Relaxed structures: GeSe on MoSi2N4

In the stack, the two sheets are strained by up to about 3% to share a cell.

The stack (Ge10Mo12N48Se10Si24), relaxed in r2SCAN+rVV10:
104
Lattice="5.8632 0 0 0.0888 14.8092 0 0 0 26.8607" pbc="T T F"
N 1.474 0.839 7.001
N 4.406 0.839 7.001
N 0.024 3.306 7.001
N 2.955 3.306 7.001
N 1.504 5.774 7
N 4.435 5.774 7
N 0.053 8.244 7
N 2.984 8.244 7.001
N 1.533 10.712 7
N 4.465 10.712 7
N 0.082 13.18 7.001
N 3.014 13.18 7.001
Si 0.011 1.647 7.497
Si 2.942 1.647 7.497
Si 1.491 4.115 7.497
Si 4.423 4.115 7.497
Si 0.04 6.583 7.496
Si 2.972 6.583 7.496
Si 1.52 9.052 7.497
Si 4.452 9.052 7.497
Si 0.07 11.52 7.496
Si 3.001 11.52 7.496
Si 1.55 13.988 7.498
Si 4.481 13.988 7.498
N 2.94 1.636 9.232
N 5.871 1.636 9.232
N 1.489 4.105 9.232
N 4.421 4.105 9.232
N 2.969 6.573 9.232
N 5.901 6.573 9.231
N 1.518 9.041 9.233
N 4.45 9.041 9.233
N 2.999 11.509 9.232
N 5.931 11.509 9.232
N 1.548 13.977 9.232
N 4.479 13.977 9.232
Mo 1.478 2.453 10.479
Mo 4.41 2.453 10.479
Mo 2.959 4.922 10.479
Mo 5.89 4.922 10.478
Mo 1.507 7.39 10.48
Mo 4.439 7.39 10.48
Mo 2.988 9.857 10.481
Mo 5.919 9.857 10.481
Mo 1.537 12.326 10.48
Mo 4.469 12.326 10.48
Mo 3.018 14.794 10.48
Mo 5.949 14.794 10.48
N 2.939 1.636 11.725
N 5.872 1.636 11.727
N 1.49 4.105 11.726
N 4.42 4.105 11.723
N 2.969 6.573 11.728
N 5.9 6.573 11.725
N 1.518 9.039 11.729
N 4.449 9.04 11.732
N 3 11.509 11.727
N 5.931 11.51 11.728
N 1.547 13.978 11.727
N 4.479 13.978 11.729
Si 0.011 1.647 13.462
Si 2.944 1.646 13.458
Si 1.491 4.115 13.459
Si 4.425 4.114 13.455
Si 2.969 6.582 13.464
Si 5.901 6.583 13.458
Si 4.453 9.05 13.47
Si 1.52 9.051 13.465
Si 0.072 11.52 13.463
Si 3.001 11.521 13.462
Si 1.55 13.988 13.462
Si 4.48 13.99 13.465
N 0.024 3.308 13.946
N 2.958 3.307 13.949
N 1.499 5.774 13.949
N 1.476 0.84 13.957
N 4.407 0.841 13.955
N 4.434 5.772 13.95
N 0.053 8.24 13.958
N 2.983 8.241 13.962
N 1.535 10.711 13.954
N 4.466 10.713 13.958
N 0.081 13.181 13.957
N 3.012 13.181 13.955
Ge 2.86 2.938 17.287
Ge 5.233 5.904 17.284
Ge 1.735 8.857 17.274
Ge 4.094 11.819 17.276
Ge 0.593 14.783 17.277
Se 3.042 0.361 17.391
Se 5.403 3.326 17.396
Se 1.919 6.288 17.4
Se 4.271 9.249 17.393
Se 0.772 12.21 17.394
Se 0.109 0.366 19.738
Se 2.47 3.328 19.749
Se 4.839 6.29 19.744
Se 1.334 9.252 19.735
Se 3.698 12.213 19.738
Ge 5.8 2.936 19.859
Ge 2.302 5.897 19.859
Ge 4.665 8.857 19.856
Ge 1.164 11.82 19.855
Ge 3.527 14.782 19.855
